Relaxed crystal structures

Y2GaTe (Cmcm), relaxed in HSE06:
{"group": "Cmcm", "cell": {"a": 4.367, "b": 23.2, "c": 4.169}, "sites": [["Y", "4c", 0, 0.0618, 0.25], ["Y", "4c", 0, 0.3331, 0.25], ["Ga", "4c", 0, 0.4626, 0.25], ["Te", "4c", 0, 0.1944, 0.25]]}

Y2GaTe (R-3m), relaxed in HSE06:
{"group": "R-3m", "cell": {"a": 4.082, "c": 22.825}, "sites": [["Y", "6c", 0, 0, 0.2546], ["Ga", "3a", 0, 0, 0], ["Te", "3b", 0, 0, 0.5]]}

Y6TeO12 (R-3), relaxed in HSE06:
{"group": "R-3", "cell": {"a": 9.764, "c": 9.315}, "sites": [["Y", "18f", 0.0411, 0.2528, 0.6441], ["Te", "3a", 0, 0, 0], ["O", "18f", 0.0315, 0.2242, 0.4012], ["O", "18f", 0.0394, 0.1839, 0.8891]]}

YAlGeO5 (Pbam), relaxed in HSE06:
{"group": "Pbam", "cell": {"a": 7.247, "b": 8.316, "c": 5.599}, "sites": [["Y", "4g", 0.1439, 0.326, 0], ["Al", "4e", 0, 0, 0.2496], ["Ge", "4h", 0.1194, 0.6437, 0.5], ["O", "4f", 0, 0.5, 0.2863], ["O", "4g", 0.1612, 0.0534, 0], ["O", "4h", 0.1544, 0.0692, 0.5], ["O", "8i", 0.1053, 0.787, 0.2545]]}
